Relaxed structures from a DFT study of C on Si's site near the interface of nitrided SiO2 on 4H-SiC(11-20)

They can include metastable forms and reference structures, such as a clean host or a free molecule. Learned potentials proposed many of the starting structures, and made any amorphous part.

A periodic cell (C69H4N12O60Si106, charge -1, net moment 1 μB), relaxed in r2SCAN:
251
Lattice="10.6618 0 0 0 10.0772 0 0.2082 1.0451 27.3764" pbc="T T T"
Si 2.652 0.151 0.613
C 2.742 2.113 0.568
Si 0.964 2.86 0.649
Si 8.034 0.383 0.745
Si 9.973 5.37 0.69
Si 6.224 7.796 0.725
C 6.324 9.671 0.711
Si 6.286 2.835 0.796
N 0.895 4.622 0.847
Si 4.61 5.269 0.789
Si 0.955 7.824 0.76
N 1.021 9.592 0.85
N 7.873 2.133 0.917
N 6.235 4.588 0.903
N 4.652 7.02 0.899
N 10.028 7.12 0.896
C 0.057 2.102 2.138
C 8.956 4.651 2.127
C 3.639 9.638 2.132
Si 0.096 0.214 2.186
Si 5.393 0.243 2.213
Si 3.6 2.729 2.216
Si 8.934 2.762 2.187
C 3.604 4.624 2.227
Si 1.836 5.257 2.21
Si 7.189 5.268 2.207
C 1.9 7.135 2.175
C 7.242 7.154 2.154
Si 3.673 7.726 2.215
Si 9.012 7.78 2.194
C 8.982 9.684 2.166
C 5.366 2.129 2.253
Si 2.73 0.191 3.721
Si 8.09 0.237 3.747
C 2.707 2.092 3.728
Si 0.932 2.723 3.734
C 0.946 4.606 3.744
Si 9.851 5.272 3.735
Si 6.348 7.783 3.743
C 0.955 9.656 3.746
C 6.31 9.678 3.738
C 8.085 2.144 3.762
Si 6.289 2.755 3.775
C 6.31 4.648 3.768
Si 4.513 5.264 3.777
C 4.583 7.162 3.76
C 9.866 7.17 3.755
Si 1.014 7.75 3.771
C 1.941 7.094 5.157
Si 5.394 0.22 5.276
C 0.068 2.083 5.296
C 5.389 2.115 5.292
Si 3.603 2.723 5.281
Si 8.963 2.754 5.305
C 3.624 4.602 5.296
C 8.969 4.659 5.293
Si 1.857 5.3 5.259
Si 7.191 5.277 5.3
C 7.237 7.17 5.305
Si 3.605 7.757 5.265
Si 9.034 7.801 5.317
C 3.621 9.659 5.265
C 8.955 9.68 5.289
Si 0.084 10.24 5.313
C 2.694 2.086 6.82
C 8.048 2.139 6.833
Si 0.941 2.752 6.815
Si 6.269 2.761 6.821
C 0.956 4.634 6.8
C 6.279 4.648 6.829
Si 4.494 5.276 6.816
Si 9.892 5.33 6.823
C 4.509 7.168 6.817
Si 6.284 7.796 6.812
C 6.278 9.684 6.818
Si 2.688 10.243 6.811
Si 8.054 10.319 6.824
C 10.001 7.274 6.895
C 0.906 9.504 6.9
C 0.73 7.959 7.193
C 1.691 7.277 8.245
C 8.946 4.672 8.35
Si 1.791 5.333 8.305
C 7.171 7.182 8.35
Si 3.548 7.809 8.304
Si 5.371 10.324 8.34
C 5.363 2.146 8.352
C 10.706 2.134 8.359
Si 3.578 2.761 8.35
Si 8.936 2.775 8.361
C 3.577 4.667 8.351
Si 7.166 5.291 8.352
Si 8.953 7.821 8.371
C 3.598 9.689 8.36
C 8.923 9.704 8.379
Si 10.703 10.307 8.385
C 2.696 2.145 9.911
C 8.027 2.155 9.909
Si 0.919 2.774 9.89
Si 6.248 2.777 9.882
C 0.928 4.671 9.878
C 6.256 4.665 9.891
Si 4.473 5.291 9.877
Si 9.811 5.294 9.897
C 4.455 7.186 9.872
C 9.815 7.186 9.913
Si 0.92 7.822 9.877
Si 6.253 7.809 9.864
C 0.928 9.704 9.944
C 6.257 9.699 9.88
Si 2.704 10.324 9.901
Si 8.034 10.335 9.899
C 5.366 2.159 11.42
C 10.687 2.15 11.439
Si 3.576 2.777 11.445
C 3.602 4.668 11.428
C 8.905 4.655 11.445
Si 1.816 5.284 11.41
Si 7.13 5.299 11.426
C 1.828 7.188 11.404
C 7.145 7.196 11.409
Si 3.605 7.811 11.428
Si 8.937 7.815 11.425
C 8.919 9.709 11.448
Si 5.379 10.334 11.406
Si 8.902 2.763 11.456
C 3.593 9.708 11.453
Si 10.698 10.328 11.476
Si 9.826 5.298 12.949
C 8.001 2.14 13.041
C 2.648 2.156 13.035
Si 0.873 2.737 13.002
Si 6.233 2.783 12.973
C 0.914 4.641 12.967
C 6.247 4.673 13.011
Si 4.462 5.302 12.984
C 4.531 7.184 13.004
C 9.866 7.185 12.96
Si 0.975 7.802 12.96
Si 6.296 7.81 12.966
C 6.274 9.705 12.952
Si 2.688 10.348 12.997
Si 8.051 10.312 13.009
C 0.932 9.691 13.081
N 1.993 7.12 14.233
N 10.559 2.019 14.325
N 5.207 2.156 14.256
N 3.474 4.639 14.308
N 7.301 7.152 14.273
Si 1.863 5.384 14.397
Si 8.917 7.83 14.435
N 8.991 9.594 14.356
Si 5.329 10.469 14.365
Si 8.974 2.778 14.531
Si 3.624 2.886 14.458
C 8.98 4.681 14.541
Si 7.223 5.392 14.453
Si 3.57 7.832 14.464
C 3.633 9.698 14.479
Si 10.583 10.342 14.56
H 3.12 10.051 15.384
O 6.33 10.134 15.583
O 0.901 5.168 15.722
H 8.399 2.288 15.805
O 6.45 4.937 15.804
O 9.619 7.122 15.752
Si 9.961 5.511 15.906
O 4.165 7.327 15.896
O 3.129 2.532 15.993
O 0.429 9.914 16.085
O 4.143 4.691 17.128
Si 5.727 5.056 17.221
Si 6.38 10.02 17.16
Si 3.324 3.328 17.406
O 9.529 5.06 17.405
Si 4.621 7.6 17.416
O 5.119 9.124 17.62
O 7.755 9.331 17.589
Si 0.521 9.981 17.714
O 6.405 1.41 17.788
O 5.825 6.572 17.761
O 0.382 1.45 18.14
O 1.891 3.586 18.081
O 6.395 4.006 18.247
O 1.945 9.445 18.27
O 4.21 2.509 18.503
O 3.41 7.339 18.455
O 10.068 9.151 18.567
Si 5.818 2.571 18.714
Si 0.941 2.671 19.018
Si 9.868 5.031 18.982
Si 8.514 9.284 19.007
O 0.429 6.055 19.306
Si 2.739 8.514 19.337
O 10.318 3.549 19.449
O 7.883 8.028 19.803
O 8.615 5.499 19.906
O 8.255 10.596 19.934
O 3.942 9.312 20.059
O 6.296 2.34 20.226
O 1.818 2.174 20.278
O 1.784 7.913 20.5
Si 0.658 6.79 20.737
Si 8.432 6.869 20.774
Si 7.201 1.213 20.96
O 9.901 7.409 21.229
Si 4.559 9.773 21.476
O 6.142 10.154 21.451
O 3.736 1.029 21.842
Si 2.351 1.841 21.753
O 1.037 5.707 21.885
O 7.47 6.625 22.038
O 8.061 1.962 22.113
O 1.164 0.992 22.466
O 4.321 8.57 22.526
O 2.667 3.168 22.63
O 9.707 4.098 22.644
O 7.025 4.216 22.939
Si 8.345 3.269 23.041
Si 0.196 5.15 23.161
Si 6.854 5.791 23.302
O 5.315 6.297 23.553
Si 4.953 7.875 23.842
O 10.18 6.357 23.961
O 6.406 8.524 24.055
Si 1.034 10.849 24.066
Si 2.337 3.397 24.202
O 1.236 4.562 24.238
O 10.15 10.705 24.442
O 1.957 9.608 24.484
O 8.605 2.774 24.566
O 7.703 5.977 24.674
O 1.645 2.072 24.814
O 8.901 8.252 25.036
O 7.575 10.515 25
O 3.625 3.733 25.095
Si 9.113 6.653 25.124
O 4.015 8.215 25.124
Si 8.91 1.32 25.202
Si 7.446 8.927 25.201
Si 2.859 9.174 25.759
Si 4.063 3.976 26.636
O 9.56 6.113 26.576
O 6.931 8.391 26.623
O 3.406 10.481 26.61
O 1.86 8.373 26.74
O 9.18 1.299 26.783
O 5.617 3.457 26.836
H 0.433 3.589 26.787
O 4.137 5.605 26.848
H 5.99 11.062 27.199

A periodic cell (C69H4N12O60Si106, charge +1, net moment 1 μB), relaxed in r2SCAN:
251
Lattice="10.6618 0 0 0 10.0772 0 0.2082 1.0451 27.3764" pbc="T T T"
Si 2.638 0.18 0.598
C 2.724 2.139 0.568
Si 0.953 2.895 0.644
Si 8.02 0.409 0.72
Si 9.952 5.394 0.686
Si 6.194 7.823 0.712
C 6.306 9.696 0.704
Si 6.267 2.862 0.778
Si 4.582 5.293 0.781
Si 0.944 7.847 0.815
N 7.853 2.159 0.914
N 6.207 4.614 0.903
N 0.877 4.656 0.88
N 4.619 7.045 0.93
N 10.018 7.143 0.918
N 1.012 9.61 0.869
C 0.044 2.143 2.148
C 8.932 4.676 2.133
C 3.622 9.667 2.136
Si 0.075 0.252 2.172
Si 5.38 0.272 2.196
C 5.347 2.153 2.246
Si 3.583 2.752 2.199
Si 8.91 2.785 2.178
C 3.578 4.648 2.23
Si 1.817 5.281 2.23
Si 7.16 5.29 2.199
C 7.2 7.178 2.162
Si 3.64 7.763 2.222
Si 8.981 7.807 2.184
C 8.966 9.707 2.16
C 1.871 7.162 2.299
Si 2.727 0.231 3.705
Si 8.075 0.252 3.729
C 2.696 2.126 3.731
Si 0.922 2.754 3.742
Si 9.816 5.284 3.734
Si 6.292 7.805 3.734
C 0.946 9.697 3.741
C 6.291 9.695 3.731
C 8.062 2.148 3.752
Si 6.269 2.772 3.759
C 0.936 4.67 3.786
C 6.275 4.665 3.762
Si 4.484 5.275 3.767
C 4.495 7.178 3.787
C 9.831 7.187 3.764
Si 0.942 7.826 3.82
Si 5.41 0.253 5.269
C 0.058 2.091 5.296
C 5.376 2.146 5.29
Si 8.938 2.739 5.29
Si 3.592 2.759 5.274
C 8.932 4.627 5.268
C 3.587 4.661 5.304
Si 1.807 5.304 5.342
Si 7.161 5.275 5.288
C 7.163 7.172 5.273
Si 3.647 7.827 5.316
Si 8.936 7.805 5.272
C 3.626 9.697 5.265
C 8.952 9.683 5.282
Si 0.08 10.259 5.286
C 1.766 7.278 5.505
C 2.703 2.121 6.821
C 8.044 2.128 6.829
Si 0.931 2.741 6.818
Si 6.269 2.764 6.824
C 0.915 4.633 6.825
C 6.274 4.651 6.827
Si 9.802 5.248 6.817
Si 4.503 5.281 6.826
C 9.655 7.102 6.822
C 4.517 7.18 6.83
Si 6.295 7.803 6.814
C 1.339 7.941 6.825
C 1.003 9.454 6.829
C 6.282 9.69 6.812
Si 2.764 10.31 6.814
Si 8.061 10.317 6.819
C 1.764 7.279 8.141
C 10.723 2.089 8.34
C 3.59 4.667 8.349
Si 1.812 5.308 8.306
C 7.161 7.169 8.35
Si 3.643 7.829 8.342
C 5.376 2.147 8.353
Si 8.937 2.734 8.368
Si 3.597 2.766 8.367
C 8.933 4.622 8.364
Si 7.162 5.272 8.363
Si 8.936 7.802 8.373
C 3.623 9.7 8.36
C 8.952 9.68 8.354
Si 0.08 10.257 8.372
Si 5.403 10.334 8.352
Si 0.943 7.824 9.834
C 2.715 2.142 9.909
C 8.041 2.132 9.908
Si 0.937 2.754 9.885
Si 6.264 2.767 9.893
C 0.942 4.666 9.862
C 6.265 4.655 9.893
Si 4.489 5.28 9.892
Si 9.82 5.274 9.893
C 4.487 7.18 9.884
C 9.842 7.171 9.876
Si 6.28 7.806 9.883
C 0.956 9.693 9.925
C 6.283 9.692 9.876
Si 2.731 10.327 9.915
Si 8.063 10.32 9.903
C 1.849 7.178 11.349
C 10.707 2.141 11.425
C 5.383 2.152 11.42
C 8.922 4.646 11.436
C 3.616 4.661 11.425
Si 1.832 5.271 11.409
Si 7.147 5.288 11.435
C 7.174 7.186 11.404
Si 3.627 7.807 11.44
Si 8.966 7.804 11.421
C 3.616 9.701 11.449
C 8.946 9.695 11.436
Si 5.404 10.329 11.415
Si 3.595 2.77 11.459
Si 8.919 2.751 11.46
Si 10.719 10.32 11.476
C 9.888 7.175 12.941
Si 0.992 7.795 12.936
C 6.297 9.697 12.947
C 8.023 2.131 13.036
C 2.669 2.151 13.032
Si 0.894 2.728 13.003
Si 6.253 2.776 12.982
C 0.93 4.632 12.954
C 6.266 4.666 13.009
Si 4.482 5.294 12.991
Si 9.843 5.287 12.952
C 4.554 7.178 12.996
Si 6.321 7.803 12.971
Si 2.708 10.344 13.004
Si 8.074 10.304 13.012
C 0.954 9.682 13.062
N 2.016 7.108 14.187
N 10.579 2.007 14.311
N 5.224 2.146 14.252
N 3.491 4.631 14.299
N 7.327 7.142 14.263
N 9.016 9.583 14.34
Si 1.882 5.376 14.392
Si 8.94 7.823 14.432
Si 5.352 10.46 14.374
Si 8.997 2.771 14.537
Si 3.643 2.879 14.473
C 9.001 4.674 14.538
Si 7.241 5.382 14.465
Si 3.587 7.826 14.465
C 3.652 9.69 14.475
Si 10.606 10.331 14.565
H 3.143 10.042 15.383
O 6.359 10.114 15.575
O 0.923 5.166 15.71
O 9.651 7.117 15.735
H 8.417 2.272 15.802
O 6.454 4.927 15.797
Si 9.983 5.506 15.915
O 4.164 7.307 15.887
O 3.137 2.523 15.993
O 0.453 9.894 16.073
O 4.147 4.676 17.116
Si 5.73 5.043 17.224
Si 6.386 10.008 17.163
Si 3.326 3.317 17.419
O 9.54 5.06 17.402
Si 4.621 7.588 17.415
O 5.114 9.116 17.593
O 7.759 9.321 17.593
O 5.83 6.564 17.747
Si 0.532 9.966 17.715
O 6.399 1.407 17.766
O 0.382 1.44 18.11
O 1.89 3.57 18.084
O 6.401 3.993 18.241
O 1.955 9.435 18.272
O 3.406 7.324 18.443
O 4.213 2.5 18.51
O 10.073 9.136 18.555
Si 5.823 2.559 18.714
Si 0.927 2.652 19.013
Si 9.863 5.017 18.989
Si 8.523 9.275 19.011
O 0.429 6.03 19.319
Si 2.742 8.494 19.339
O 10.299 3.527 19.433
O 7.886 8.02 19.802
O 8.604 5.488 19.902
O 8.269 10.588 19.938
O 3.957 9.277 20.059
O 6.306 2.322 20.22
O 1.779 2.14 20.283
O 1.783 7.896 20.5
Si 0.658 6.774 20.744
Si 8.427 6.858 20.773
Si 7.208 1.198 20.96
O 9.898 7.388 21.237
Si 4.566 9.77 21.468
O 6.151 10.134 21.451
Si 2.347 1.813 21.745
O 3.754 1.041 21.803
O 1.037 5.699 21.904
O 7.461 6.622 22.039
O 8.049 1.956 22.124
O 1.204 0.925 22.488
O 2.637 3.146 22.627
O 9.672 4.114 22.644
O 4.296 8.6 22.554
O 6.993 4.216 22.948
Si 8.317 3.275 23.037
Si 0.177 5.144 23.164
Si 6.836 5.794 23.297
O 5.302 6.311 23.567
Si 4.941 7.888 23.847
O 10.185 6.359 23.983
O 6.395 8.537 24.063
Si 1.025 10.82 24.083
Si 2.309 3.374 24.192
O 1.189 4.519 24.251
O 10.129 10.722 24.433
O 8.577 2.789 24.572
O 1.872 9.553 24.586
O 7.689 5.983 24.676
O 1.661 2.035 24.831
O 7.559 10.524 25.045
O 3.593 3.746 25.09
Si 9.098 6.657 25.116
O 8.89 8.258 25.065
Si 8.895 1.338 25.193
O 4.017 8.225 25.153
Si 7.434 8.933 25.204
Si 2.859 9.162 25.799
Si 4.042 4 26.612
O 9.539 6.129 26.59
O 6.901 8.393 26.632
O 3.402 10.496 26.627
O 9.183 1.33 26.784
O 5.594 3.482 26.832
H 0.406 3.635 26.793
O 4.107 5.627 26.853
O 1.944 8.356 26.875
H 5.977 11.086 27.187

A periodic cell (C69H4N12O60Si106, charge +1, net moment 1 μB), relaxed in r2SCAN:
251
Lattice="10.6618 0 0 0 10.0772 0 0.2082 1.0451 27.3764" pbc="T T T"
Si 2.645 0.159 0.597
C 2.735 2.118 0.564
Si 0.959 2.866 0.631
Si 8.026 0.393 0.724
Si 9.961 5.375 0.678
Si 6.211 7.807 0.71
C 6.312 9.68 0.707
Si 6.277 2.845 0.782
Si 4.601 5.275 0.776
Si 0.946 7.832 0.767
N 7.862 2.142 0.919
N 0.885 4.628 0.852
N 6.224 4.596 0.905
N 4.64 7.026 0.914
N 10.023 7.125 0.914
N 1.016 9.593 0.865
C 0.048 2.112 2.135
C 8.947 4.661 2.13
C 3.628 9.645 2.135
Si 0.078 0.229 2.171
Si 5.385 0.254 2.201
Si 3.592 2.731 2.199
Si 8.922 2.771 2.177
C 3.596 4.629 2.224
Si 1.83 5.25 2.199
Si 7.178 5.276 2.199
C 1.891 7.135 2.217
C 7.22 7.163 2.16
Si 3.666 7.74 2.209
Si 8.989 7.793 2.183
C 8.968 9.693 2.165
C 5.359 2.137 2.251
Si 2.726 0.202 3.709
Si 8.075 0.251 3.733
C 2.701 2.098 3.726
Si 0.924 2.718 3.721
C 0.938 4.61 3.744
Si 9.836 5.273 3.726
Si 0.959 7.788 3.737
Si 6.337 7.793 3.741
C 6.295 9.685 3.738
C 8.077 2.155 3.762
Si 6.28 2.762 3.765
C 6.304 4.656 3.768
Si 4.511 5.256 3.763
C 4.555 7.161 3.771
C 9.846 7.176 3.763
C 0.944 9.67 3.752
C 1.942 7.09 5.138
Si 5.398 0.236 5.275
C 0.061 2.085 5.295
C 5.385 2.126 5.292
Si 3.601 2.72 5.273
Si 8.953 2.758 5.303
C 3.618 4.609 5.292
C 8.967 4.672 5.296
Si 1.844 5.232 5.263
Si 7.182 5.282 5.298
C 7.227 7.178 5.308
Si 3.652 7.794 5.284
Si 9.009 7.825 5.304
C 3.612 9.672 5.272
C 8.938 9.692 5.286
Si 0.055 10.252 5.299
C 2.694 2.087 6.82
C 8.044 2.145 6.833
Si 0.941 2.739 6.81
Si 6.263 2.767 6.823
C 0.953 4.63 6.804
C 6.275 4.655 6.828
Si 4.495 5.275 6.819
Si 9.886 5.31 6.831
C 4.506 7.174 6.828
Si 6.29 7.807 6.815
C 6.274 9.692 6.82
Si 2.71 10.255 6.828
Si 8.046 10.331 6.821
C 10.057 7.28 6.87
C 0.919 9.457 6.874
C 0.755 7.942 7.159
C 1.688 7.28 8.182
C 10.714 2.124 8.348
C 3.575 4.678 8.349
Si 1.787 5.31 8.317
C 7.19 7.182 8.336
Si 3.575 7.832 8.322
C 5.364 2.155 8.353
Si 3.58 2.764 8.359
Si 8.933 2.77 8.364
C 8.951 4.671 8.351
Si 7.166 5.286 8.355
Si 8.949 7.831 8.393
C 3.607 9.7 8.368
C 8.931 9.702 8.369
Si 5.382 10.337 8.35
Si 10.696 10.314 8.406
C 2.703 2.149 9.912
C 8.035 2.157 9.906
Si 0.928 2.767 9.899
Si 6.253 2.781 9.89
C 0.929 4.668 9.875
C 6.262 4.67 9.888
Si 4.481 5.293 9.885
Si 9.812 5.286 9.908
C 4.468 7.191 9.867
C 9.825 7.186 9.902
Si 0.915 7.83 9.902
Si 6.27 7.816 9.872
C 0.936 9.702 9.932
C 6.267 9.703 9.878
Si 2.719 10.333 9.917
Si 8.039 10.341 9.912
C 5.375 2.163 11.42
C 10.695 2.151 11.435
C 3.611 4.671 11.425
C 8.911 4.658 11.444
Si 1.826 5.276 11.417
Si 7.135 5.3 11.436
C 1.844 7.184 11.378
C 7.154 7.198 11.405
Si 3.625 7.816 11.438
Si 8.941 7.819 11.438
C 8.929 9.71 11.443
Si 5.39 10.339 11.417
Si 3.586 2.779 11.459
Si 8.908 2.764 11.466
C 3.603 9.71 11.454
Si 10.705 10.332 11.491
C 8.011 2.143 13.04
C 2.659 2.161 13.036
Si 0.884 2.738 13.011
Si 6.242 2.787 12.983
C 0.921 4.642 12.962
C 6.256 4.676 13.01
Si 4.472 5.304 12.993
Si 9.833 5.298 12.96
C 4.541 7.187 12.999
C 9.875 7.187 12.952
Si 0.98 7.807 12.96
Si 6.306 7.814 12.975
C 6.284 9.708 12.951
Si 8.059 10.317 13.02
Si 2.699 10.354 13.01
C 0.942 9.693 13.073
N 2.006 7.119 14.206
N 10.567 2.019 14.319
N 5.215 2.157 14.253
N 3.481 4.641 14.302
N 7.314 7.152 14.266
N 9.004 9.595 14.347
Si 1.873 5.385 14.402
Si 8.925 7.834 14.443
Si 5.341 10.471 14.379
Si 8.985 2.782 14.542
Si 3.635 2.889 14.475
C 8.991 4.685 14.543
Si 7.231 5.392 14.466
Si 3.58 7.836 14.471
C 3.643 9.7 14.481
Si 10.594 10.343 14.574
H 3.133 10.05 15.39
O 6.352 10.129 15.578
O 0.911 5.174 15.716
O 9.637 7.125 15.744
H 8.404 2.283 15.806
O 6.448 4.933 15.8
Si 9.972 5.514 15.921
O 4.168 7.315 15.887
O 3.133 2.531 15.995
O 0.444 9.902 16.077
O 4.145 4.683 17.119
Si 5.728 5.05 17.229
Si 6.384 10.016 17.165
Si 3.325 3.325 17.421
O 9.531 5.062 17.406
Si 4.621 7.595 17.417
O 5.112 9.123 17.594
O 7.757 9.323 17.59
Si 0.528 9.974 17.72
O 6.4 1.412 17.773
O 5.83 6.571 17.751
O 0.38 1.447 18.114
O 1.887 3.579 18.08
O 6.4 3.999 18.244
O 1.953 9.442 18.271
O 3.404 7.33 18.441
O 4.213 2.507 18.51
O 10.071 9.14 18.557
Si 5.823 2.566 18.719
Si 0.93 2.66 19.012
Si 9.862 5.022 18.992
Si 8.519 9.277 19.011
O 0.427 6.04 19.313
Si 2.741 8.501 19.338
O 10.304 3.534 19.439
O 7.885 8.02 19.802
O 8.606 5.49 19.908
O 8.263 10.59 19.934
O 3.958 9.284 20.055
O 6.305 2.329 20.225
O 1.798 2.15 20.272
O 1.783 7.904 20.498
Si 0.659 6.78 20.741
Si 8.43 6.862 20.776
Si 7.207 1.201 20.962
O 9.9 7.395 21.235
Si 4.565 9.766 21.469
O 6.148 10.14 21.452
Si 2.348 1.821 21.74
O 3.741 1.025 21.818
O 1.041 5.7 21.893
O 7.466 6.622 22.042
O 8.059 1.951 22.122
O 1.178 0.959 22.471
O 4.309 8.58 22.54
O 2.653 3.151 22.62
O 9.694 4.099 22.644
O 7.013 4.209 22.944
Si 8.335 3.266 23.037
Si 0.191 5.141 23.159
Si 6.845 5.785 23.296
O 5.309 6.297 23.562
Si 4.949 7.874 23.839
O 10.188 6.35 23.975
O 6.402 8.526 24.062
Si 1.031 10.832 24.066
Si 2.325 3.378 24.186
O 1.217 4.535 24.244
O 10.145 10.703 24.445
O 1.919 9.575 24.524
O 8.596 2.777 24.57
O 7.694 5.975 24.676
O 1.659 2.046 24.82
O 7.57 10.514 25.035
O 3.613 3.73 25.086
Si 9.105 6.648 25.112
O 4.022 8.211 25.14
O 8.9 8.249 25.054
Si 8.907 1.324 25.194
Si 7.444 8.923 25.198
Si 2.862 9.16 25.763
Si 4.056 3.981 26.611
O 9.543 6.116 26.584
O 6.925 8.384 26.63
O 3.403 10.476 26.621
O 9.187 1.313 26.786
O 5.608 3.462 26.835
H 0.416 3.596 26.78
O 4.124 5.608 26.849
O 1.899 8.357 26.796
H 5.982 11.069 27.191
